Relaxed structures from a DFT study of interstitial C at the 30° Shockley partial in Si (Fd-3m)

They can include metastable forms and reference structures, such as a clean host or a free molecule. Learned potentials proposed many of the starting structures, and made any amorphous part.

The defect in the perfect supercell (CSi576), relaxed in r2SCAN:
577
Lattice="20.0042 -18.8602 0 20.0042 18.8602 0 0 0 15.3993" pbc="T T T"
Si 22.223 -15.723 0
Si 22.217 -13.366 0.004
Si 24.438 -12.584 0.01
Si 17.777 -10.216 0.002
Si 24.427 -10.228 0.016
Si 19.999 -9.429 0.005
Si 26.645 -9.448 0.026
Si 13.336 -7.072 -0.001
Si 19.998 -7.071 0.005
Si 26.595 -7.09 0.044
Si 15.557 -6.285 0.002
Si 22.22 -6.286 0.008
Si 15.56 -3.927 0.003
Si 22.226 -3.929 0.004
Si 11.115 -3.142 0.001
Si 17.782 -3.14 0.004
Si 24.45 -3.145 0
Si 11.115 -0.785 0.003
Si 17.782 -0.782 0.004
Si 6.667 -0.006 0.001
Si 13.338 0.002 0.005
Si 20.005 0.002 0.002
Si 6.663 2.349 0.005
Si 13.337 2.359 0.009
Si 20.004 2.36 0.002
Si 8.886 3.128 0.011
Si 15.558 3.15 0.007
Si 8.877 5.481 0.017
Si 15.556 5.509 0.01
Si 11.103 6.251 0.028
Si 17.78 6.289 0.005
Si 11.091 8.599 0.05
Si 17.779 8.645 0.004
Si 28.794 -6.308 0.101
Si 13.34 9.302 0.09
Si 13.376 11.626 0.232
Si 18.889 -15.72 1.919
Si 18.887 -13.362 1.924
Si 25.553 -13.367 1.935
Si 14.445 -12.574 1.919
Si 21.108 -12.577 1.929
Si 14.444 -10.216 1.922
Si 21.103 -10.219 1.933
Si 27.766 -10.23 1.947
Si 10.001 -9.43 1.919
Si 16.666 -9.429 1.926
Si 23.322 -9.435 1.94
Si 10.004 -7.072 1.92
Si 16.666 -7.071 1.928
Si 23.305 -7.077 1.946
Si 12.226 -6.285 1.923
Si 18.888 -6.283 1.931
Si 32.235 -3.959 1.871
Si 5.559 -3.93 1.919
Si 12.227 -3.928 1.926
Si 18.891 -3.925 1.93
Si 25.567 -3.933 1.921
Si 27.801 -3.158 1.905
Si 34.451 -3.152 1.904
Si 7.781 -3.146 1.923
Si 14.449 -3.141 1.928
Si 21.115 -3.142 1.928
Si 1.112 -0.788 1.917
Si 7.78 -0.789 1.926
Si 14.449 -0.784 1.931
Si 21.116 -0.784 1.927
Si 27.796 -0.8 1.907
Si 34.45 -0.793 1.902
Si 30.033 -0.053 1.859
Si 3.334 -0.004 1.922
Si 10.003 -0.006 1.93
Si 16.671 0.003 1.93
Si 23.34 0 1.922
Si 36.673 -0.005 1.91
Si 10.001 2.349 1.936
Si 30.018 2.321 1.888
Si 3.331 2.353 1.925
Si 16.67 2.361 1.933
Si 23.339 2.357 1.922
Si 36.672 2.353 1.914
Si 5.553 3.137 1.93
Si 12.225 3.129 1.941
Si 18.893 3.145 1.929
Si 25.562 3.14 1.916
Si 32.229 3.139 1.908
Si 18.892 5.502 1.929
Si 25.561 5.498 1.918
Si 32.227 5.497 1.915
Si 7.771 6.275 1.941
Si 21.115 6.287 1.924
Si 27.784 6.285 1.914
Si 21.115 8.645 1.923
Si 27.784 8.643 1.918
Si 16.67 9.426 1.932
Si 23.338 9.429 1.92
Si 16.659 11.788 1.903
Si 23.34 11.787 1.916
Si 18.887 12.571 1.914
Si 25.563 12.573 1.918
Si 18.892 14.929 1.908
Si 21.115 15.714 1.914
Si 29.978 -7.1 1.976
Si 25.516 -6.289 1.962
Si 32.197 -6.311 2.024
Si 12.225 5.482 1.952
Si 14.458 6.239 1.965
Si 14.47 8.579 1.999
Si 9.985 9.407 1.964
Si 20.002 -16.504 3.845
Si 22.225 -15.719 3.849
Si 15.555 -13.361 3.844
Si 17.777 -12.574 3.848
Si 11.112 -10.216 3.843
Si 13.334 -9.429 3.847
Si 13.335 -7.071 3.849
Si 8.894 -6.287 3.845
Si 8.894 -3.93 3.847
Si 28.897 -3.935 3.841
Si 35.565 -3.93 3.831
Si 31.122 -3.154 3.798
Si 4.448 -3.145 3.843
Si 24.454 -3.144 3.846
Si 4.447 -0.787 3.846
Si 24.454 -0.787 3.844
Si 31.121 -0.796 3.812
Si 37.786 -0.787 3.836
Si 0 -0.002 3.841
Si 26.681 -0.007 3.834
Si 33.341 -0.004 3.826
Si 26.677 2.351 3.837
Si 33.339 2.354 3.833
Si 22.227 3.144 3.848
Si 28.903 3.125 3.816
Si 35.561 3.142 3.839
Si 22.226 5.501 3.849
Si 28.898 5.489 3.83
Si 24.449 6.285 3.844
Si 31.116 6.286 3.838
Si 24.449 8.642 3.845
Si 26.671 9.431 3.841
Si 20.006 11.787 3.837
Si 26.677 11.787 3.84
Si 15.562 12.573 3.839
Si 22.23 12.573 3.839
Si 22.23 14.93 3.839
Si 17.784 15.715 3.833
Si 22.222 -13.362 3.853
Si 24.444 -12.577 3.859
Si 17.775 -10.216 3.852
Si 24.439 -10.22 3.862
Si 19.996 -9.43 3.857
Si 26.661 -9.435 3.87
Si 19.989 -7.072 3.861
Si 26.654 -7.078 3.871
Si 15.557 -6.284 3.853
Si 22.207 -6.285 3.868
Si 28.875 -6.292 3.887
Si 15.559 -3.926 3.854
Si 22.228 -3.928 3.852
Si 11.116 -3.144 3.851
Si 17.781 -3.137 3.856
Si 11.116 -0.788 3.855
Si 17.78 -0.778 3.858
Si 6.67 -0.002 3.851
Si 13.339 -0.004 3.859
Si 20.005 0.002 3.853
Si 6.668 2.354 3.855
Si 13.339 2.351 3.866
Si 20.003 2.36 3.854
Si 8.89 3.139 3.86
Si 15.565 3.127 3.871
Si 8.888 5.495 3.865
Si 15.57 5.476 3.886
Si 11.112 6.277 3.873
Si 17.784 6.285 3.858
Si 11.111 8.632 3.883
Si 17.784 8.644 3.857
Si 13.336 9.413 3.891
Si 20.006 9.43 3.85
Si 13.344 11.771 3.897
Si 32.233 -3.923 5.73
Si 30.007 0.004 5.736
Si 30.006 2.36 5.75
Si 18.892 -15.716 5.769
Si 18.89 -13.358 5.773
Si 25.559 -13.36 5.783
Si 14.445 -12.572 5.768
Si 21.112 -12.573 5.778
Si 14.444 -10.215 5.772
Si 21.11 -10.215 5.781
Si 27.78 -10.217 5.793
Si 10.001 -9.429 5.768
Si 16.666 -9.428 5.776
Si 23.332 -9.43 5.786
Si 10.002 -7.072 5.771
Si 16.664 -7.071 5.779
Si 23.33 -7.072 5.787
Si 30.004 -7.074 5.803
Si 12.224 -6.286 5.774
Si 18.885 -6.283 5.785
Si 25.552 -6.286 5.793
Si 32.225 -6.278 5.777
Si 5.563 -3.93 5.767
Si 12.227 -3.928 5.777
Si 18.893 -3.926 5.779
Si 25.562 -3.929 5.774
Si 7.784 -3.143 5.772
Si 14.449 -3.141 5.78
Si 21.117 -3.141 5.778
Si 27.786 -3.145 5.767
Si 34.456 -3.14 5.753
Si 1.115 -0.785 5.766
Si 7.783 -0.786 5.775
Si 14.45 -0.784 5.785
Si 21.118 -0.784 5.777
Si 27.786 -0.787 5.763
Si 34.454 -0.783 5.754
Si 3.337 0.001 5.771
Si 10.005 0 5.779
Si 16.671 0.005 5.79
Si 23.342 0 5.771
Si 36.677 0.002 5.76
Si 3.335 2.358 5.774
Si 10.004 2.357 5.784
Si 16.67 2.363 5.801
Si 23.34 2.357 5.771
Si 36.674 2.359 5.764
Si 5.557 3.143 5.779
Si 12.227 3.143 5.789
Si 18.894 3.146 5.782
Si 25.564 3.139 5.764
Si 32.229 3.145 5.757
Si 12.226 5.499 5.797
Si 18.893 5.503 5.784
Si 25.562 5.498 5.767
Si 32.227 5.502 5.763
Si 7.778 6.286 5.788
Si 14.45 6.284 5.799
Si 21.116 6.287 5.777
Si 27.784 6.284 5.755
Si 14.451 8.638 5.814
Si 21.115 8.644 5.776
Si 27.783 8.642 5.763
Si 9.999 9.429 5.802
Si 16.671 9.432 5.781
Si 23.339 9.429 5.771
Si 16.681 11.79 5.76
Si 23.35 11.787 5.76
Si 18.904 12.575 5.763
Si 25.57 12.573 5.765
Si 18.899 14.933 5.758
Si 21.122 15.718 5.764
Si 31.12 -3.12 7.646
Si 20.007 -16.499 7.693
Si 22.229 -15.714 7.698
Si 15.558 -13.355 7.692
Si 22.227 -13.357 7.702
Si 17.78 -12.57 7.697
Si 24.449 -12.572 7.707
Si 11.112 -10.214 7.693
Si 17.778 -10.213 7.7
Si 24.447 -10.214 7.71
Si 13.334 -9.428 7.697
Si 20 -9.428 7.705
Si 26.67 -9.427 7.716
Si 13.334 -7.071 7.7
Si 20.001 -7.07 7.707
Si 26.672 -7.07 7.715
Si 8.892 -6.286 7.696
Si 15.555 -6.285 7.704
Si 22.224 -6.285 7.711
Si 28.895 -6.282 7.726
Si 8.894 -3.929 7.698
Si 15.56 -3.928 7.704
Si 22.229 -3.928 7.703
Si 28.903 -3.924 7.692
Si 35.571 -3.92 7.679
Si 4.456 -3.141 7.691
Si 11.116 -3.141 7.702
Si 17.783 -3.142 7.706
Si 24.453 -3.143 7.7
Si 4.452 -0.783 7.694
Si 11.117 -0.783 7.705
Si 17.785 -0.785 7.709
Si 24.452 -0.786 7.696
Si 31.117 -0.767 7.661
Si 37.792 -0.78 7.684
Si 0.006 0.004 7.69
Si 6.674 0.003 7.699
Si 13.339 0.006 7.709
Si 20.007 0.002 7.703
Si 26.675 -0.003 7.691
Si 33.343 0.008 7.677
Si 6.672 2.36 7.703
Si 13.337 2.365 7.716
Si 20.006 2.36 7.705
Si 26.674 2.356 7.691
Si 33.341 2.364 7.683
Si 8.894 3.147 7.708
Si 22.23 3.143 7.699
Si 35.564 3.149 7.688
Si 15.554 3.168 7.725
Si 28.891 3.157 7.671
Si 8.893 5.504 7.713
Si 15.547 5.536 7.743
Si 22.229 5.501 7.7
Si 28.892 5.509 7.682
Si 11.115 6.293 7.72
Si 17.78 6.294 7.709
Si 24.452 6.285 7.694
Si 31.116 6.29 7.688
Si 17.776 8.65 7.71
Si 24.451 8.643 7.695
Si 11.116 8.651 7.726
Si 13.336 9.447 7.729
Si 20.003 9.434 7.701
Si 26.674 9.427 7.692
Si 13.351 11.798 7.664
Si 20.033 11.791 7.678
Si 26.675 11.785 7.693
Si 15.574 12.584 7.678
Si 22.248 12.576 7.684
Si 22.24 14.934 7.686
Si 17.791 15.723 7.681
Si 32.233 -6.255 9.542
Si 18.896 -15.711 9.618
Si 18.892 -13.355 9.621
Si 25.562 -13.356 9.632
Si 14.447 -12.568 9.617
Si 21.114 -12.57 9.626
Si 14.446 -10.212 9.621
Si 21.112 -10.213 9.629
Si 27.784 -10.213 9.64
Si 10.002 -9.43 9.619
Si 16.668 -9.427 9.625
Si 23.334 -9.429 9.633
Si 30.005 -9.422 9.649
Si 10.002 -7.072 9.621
Si 16.668 -7.07 9.627
Si 23.339 -7.071 9.636
Si 30.026 -7.068 9.645
Si 12.224 -6.286 9.625
Si 18.89 -6.285 9.631
Si 25.563 -6.287 9.641
Si 5.562 -3.929 9.619
Si 12.227 -3.928 9.626
Si 18.895 -3.928 9.63
Si 25.567 -3.929 9.625
Si 32.227 -3.896 9.561
Si 7.784 -3.141 9.623
Si 14.449 -3.141 9.629
Si 21.117 -3.142 9.628
Si 27.793 -3.149 9.623
Si 34.461 -3.13 9.6
Si 1.123 -0.778 9.613
Si 7.784 -0.783 9.625
Si 14.45 -0.783 9.632
Si 21.118 -0.784 9.627
Si 27.789 -0.786 9.615
Si 34.459 -0.775 9.601
Si 3.343 0.005 9.619
Si 10.006 0.005 9.629
Si 16.671 0.006 9.632
Si 23.342 0 9.623
Si 29.999 0.037 9.576
Si 36.681 0.01 9.608
Si 3.339 2.362 9.623
Si 10.006 2.365 9.633
Si 16.67 2.365 9.637
Si 23.341 2.357 9.623
Si 30.001 2.384 9.594
Si 36.678 2.366 9.612
Si 5.561 3.147 9.628
Si 18.894 3.148 9.63
Si 25.564 3.142 9.618
Si 12.228 3.159 9.639
Si 32.229 3.154 9.606
Si 12.226 5.521 9.65
Si 18.892 5.506 9.631
Si 25.562 5.499 9.62
Si 32.228 5.508 9.613
Si 7.78 6.291 9.637
Si 21.116 6.289 9.625
Si 27.785 6.285 9.616
Si 21.116 8.647 9.625
Si 27.784 8.643 9.619
Si 23.34 9.43 9.62
Si 16.666 9.451 9.634
Si 16.731 11.802 9.578
Si 23.342 11.788 9.618
Si 18.938 12.586 9.596
Si 25.565 12.573 9.619
Si 18.918 14.943 9.6
Si 21.135 15.725 9.609
Si 14.431 6.361 9.671
Si 14.412 8.748 9.71
Si 20.011 -16.492 11.542
Si 22.232 -15.711 11.547
Si 15.56 -13.351 11.542
Si 17.782 -12.568 11.547
Si 11.112 -10.216 11.544
Si 17.78 -10.212 11.55
Si 13.335 -9.429 11.547
Si 13.335 -7.072 11.549
Si 8.892 -6.286 11.546
Si 8.894 -3.928 11.548
Si 35.611 -3.895 11.517
Si 4.45 -3.142 11.544
Si 24.453 -3.144 11.55
Si 31.105 -3.057 11.458
Si 4.45 -0.784 11.545
Si 24.454 -0.787 11.547
Si 37.806 -0.765 11.53
Si 31.112 -0.723 11.491
Si 0.016 0.013 11.537
Si 6.673 0.003 11.549
Si 26.677 -0.003 11.542
Si 33.349 0.022 11.521
Si 26.676 2.355 11.543
Si 33.345 2.373 11.53
Si 22.229 3.144 11.548
Si 28.898 3.14 11.536
Si 35.569 3.154 11.537
Si 22.227 5.502 11.549
Si 28.896 5.498 11.541
Si 24.451 6.286 11.545
Si 31.117 6.287 11.541
Si 24.45 8.644 11.545
Si 20.003 9.435 11.549
Si 26.673 9.43 11.544
Si 20.006 11.792 11.542
Si 26.675 11.787 11.544
Si 13.387 12.088 11.489
Si 15.655 12.607 11.489
Si 22.23 12.575 11.544
Si 22.232 14.933 11.54
Si 17.816 15.743 11.52
Si 22.226 -13.355 11.551
Si 24.448 -12.573 11.556
Si 24.445 -10.214 11.559
Si 20.002 -9.427 11.554
Si 26.668 -9.431 11.563
Si 20.001 -7.071 11.555
Si 26.686 -7.069 11.566
Si 15.557 -6.285 11.552
Si 22.223 -6.285 11.557
Si 28.92 -6.282 11.574
Si 15.56 -3.928 11.553
Si 22.229 -3.928 11.553
Si 28.916 -3.921 11.551
Si 11.116 -3.141 11.55
Si 17.782 -3.141 11.554
Si 11.116 -0.784 11.553
Si 17.783 -0.783 11.555
Si 13.338 0.004 11.556
Si 20.006 0.002 11.552
Si 6.671 2.361 11.553
Si 13.337 2.362 11.56
Si 20.005 2.36 11.553
Si 8.895 3.151 11.557
Si 15.556 3.157 11.559
Si 8.894 5.511 11.563
Si 15.552 5.519 11.566
Si 11.117 6.316 11.573
Si 17.779 6.295 11.556
Si 11.114 8.684 11.587
Si 17.777 8.653 11.555
Si 13.289 9.633 11.65
C 32.676 -5.649 12.717
Si 32.373 -3.933 13.199
Si 34.52 -3.063 13.435
Si 34.491 -0.727 13.444
Si 30.016 -0.009 13.447
Si 18.905 -15.701 13.468
Si 25.538 -13.383 13.483
Si 18.897 -13.348 13.473
Si 14.447 -12.573 13.469
Si 21.118 -12.567 13.477
Si 27.723 -10.273 13.498
Si 14.446 -10.215 13.472
Si 21.113 -10.212 13.48
Si 10.002 -9.43 13.469
Si 16.668 -9.429 13.475
Si 23.334 -9.429 13.484
Si 10.003 -7.072 13.471
Si 16.668 -7.071 13.477
Si 23.333 -7.072 13.482
Si 12.225 -6.285 13.474
Si 18.89 -6.285 13.479
Si 25.555 -6.287 13.485
Si 5.56 -3.929 13.469
Si 12.226 -3.928 13.475
Si 18.893 -3.927 13.478
Si 25.564 -3.93 13.476
Si 27.789 -3.151 13.47
Si 7.782 -3.143 13.472
Si 14.449 -3.141 13.477
Si 21.116 -3.142 13.477
Si 1.111 -0.788 13.466
Si 7.782 -0.785 13.475
Si 14.449 -0.783 13.479
Si 21.117 -0.785 13.476
Si 27.792 -0.792 13.465
Si 3.333 -0.007 13.47
Si 10.004 0.001 13.478
Si 16.671 0.005 13.479
Si 23.341 0 13.472
Si 36.706 0.035 13.455
Si 3.326 2.348 13.473
Si 10.003 2.359 13.482
Si 16.669 2.364 13.481
Si 23.34 2.357 13.472
Si 30.011 2.35 13.462
Si 36.691 2.383 13.463
Si 5.547 3.126 13.478
Si 12.225 3.148 13.484
Si 18.893 3.147 13.477
Si 25.563 3.141 13.468
Si 32.231 3.143 13.46
Si 12.223 5.506 13.491
Si 18.892 5.505 13.478
Si 25.562 5.499 13.469
Si 32.229 5.501 13.465
Si 7.752 6.244 13.49
Si 14.439 6.311 13.487
Si 21.115 6.289 13.474
Si 27.784 6.285 13.466
Si 21.114 8.646 13.473
Si 27.784 8.643 13.468
Si 14.431 8.677 13.497
Si 9.936 9.319 13.525
Si 16.664 9.436 13.482
Si 23.338 9.43 13.47
Si 16.661 11.79 13.453
Si 23.341 11.788 13.468
Si 18.887 12.577 13.468
Si 25.563 12.574 13.469
Si 18.894 14.935 13.456
Si 21.117 15.715 13.465
Si 29.768 -7.21 13.581
Si 31.969 -6.675 13.921
Si 31.194 -3.29 15.249
Si 31.152 -0.886 15.323
Si 20.001 -16.506 15.394
Si 15.555 -13.362 15.394
Si 17.778 -12.573 15.398
Si 11.113 -10.216 15.394
Si 13.335 -9.429 15.396
Si 8.892 -6.286 15.395
Si 28.919 -3.957 15.376
Si 8.893 -3.929 15.397
Si 35.546 -3.927 15.37
Si 4.447 -3.146 15.394
Si 4.445 -0.789 15.396
Si 24.453 -0.787 15.396
Si 37.784 -0.79 15.384
Si 26.678 -0.006 15.389
Si 33.346 -0.011 15.37
Si 33.337 2.349 15.384
Si 26.675 2.353 15.391
Si 22.227 3.144 15.397
Si 28.898 3.139 15.383
Si 35.562 3.14 15.388
Si 22.227 5.501 15.398
Si 28.896 5.497 15.39
Si 24.45 6.286 15.394
Si 31.117 6.286 15.39
Si 24.45 8.644 15.394
Si 20.002 9.432 15.398
Si 26.672 9.43 15.393
Si 20.003 11.789 15.39
Si 26.674 11.787 15.393
Si 15.533 12.571 15.372
Si 22.227 12.573 15.392
Si 22.229 14.93 15.39
Si 17.774 15.708 15.381
Si 20.003 18.855 15.391
